Relaxed crystal structures

FeTe2 (C2/m), relaxed in r2SCAN+rVV10:
{"group": "C2/m", "cell": {"a": 6.879, "b": 3.671, "c": 5.852, "beta": 95.55}, "sites": [["Fe", "2a", 0, 0, 0], ["Te", "4i", 0.3423, 0, 0.2442]]}

FeTe2 (Pnma), relaxed in r2SCAN+rVV10:
{"group": "Pnma", "cell": {"a": 21.112, "b": 3.878, "c": 6.296}, "sites": [["Fe", "4c", 0.0678, 0.25, 0.6421], ["Fe", "4c", 0.3131, 0.25, 0.6469], ["Te", "4c", 0.3653, 0.25, 1.0101], ["Te", "4c", 0.119, 0.25, 1.0049], ["Te", "4c", 0.2558, 0.25, 0.2846], ["Te", "4c", 1.0089, 0.25, 0.2901]]}

FeTe2 (C2/m), relaxed in r2SCAN+rVV10:
{"group": "C2/m", "cell": {"a": 20.133, "b": 3.865, "c": 5.586, "beta": 89.67}, "sites": [["Fe", "2a", 0, 0, 0], ["Fe", "4i", 0.3418, 0, 0.5228], ["Te", "4i", 0.1194, 0, 0.1882], ["Te", "4i", 0.5453, 0, 0.7013], ["Te", "4i", 0.2164, 0, 0.733]]}

FeTe2 (P-3m1), relaxed in rev-vdW-DF2:
{"group": "P-3m1", "cell": {"a": 3.731, "c": 5.756}, "sites": [["Fe", "1a", 0, 0, 0], ["Te", "2d", "1/3", "2/3", 0.2481]]}

FeTe2 (C2/m), relaxed in r2SCAN+rVV10:
{"group": "C2/m", "cell": {"a": 58.027, "b": 3.829, "c": 5.304, "beta": 89.12}, "sites": [["Fe", "2a", 0, 0, 0], ["Fe", "4i", 0.5535, 0, 0.4908], ["Fe", "4i", 0.1071, 0, -0.0185], ["Fe", "4i", 0.6598, 0, 0.4725], ["Fe", "4i", 0.221, 0, 0.5074], ["Te", "4i", 0.0388, 0, 0.2162], ["Te", "4i", 0.5147, 0, 0.7206], ["Te", "4i", 0.0683, 0, 0.7653], ["Te", "4i", 0.5924, 0, 0.2626], ["Te", "4i", 0.146, 0, 0.1974], ["Te", "4i", 0.6219, 0, 0.7044], ["Te", "4i", 0.1769, 0, 0.7347], ["Te", "4i", 0.6993, 0, 0.2564], ["Te", "4i", 0.7401, 0, 0.7689]]}

CoTe2 (Pa-3), relaxed in r2SCAN+rVV10:
{"group": "Pa-3", "cell": {"a": 6.338}, "sites": [["Co", "4a", 0, 0, 0], ["Te", "8c", 0.3696, 0.3696, 0.3696]]}

CoTe2 (Pnnm), relaxed in r2SCAN+D4:
{"group": "Pnnm", "cell": {"a": 5.306, "b": 6.365, "c": 3.918}, "sites": [["Co", "2a", 0, 0, 0], ["Te", "4g", 0.22, 0.3651, 0]]}

CoTe2 (P-3m1), relaxed in r2SCAN+D4:
{"group": "P-3m1", "cell": {"a": 3.75, "c": 5.56}, "sites": [["Co", "1a", 0, 0, 0], ["Te", "2d", "1/3", "2/3", 0.2372]]}

CoTe2 (Pbca), relaxed in r2SCAN+rVV10:
{"group": "Pbca", "cell": {"a": 6.348, "b": 6.444, "c": 12.718}, "sites": [["Co", "8c", -0.0021, 0.1706, 0.1281], ["Te", "8c", 0.8726, 0.5425, 0.1856], ["Te", "8c", 0.1383, 0.8109, 0.0646]]}
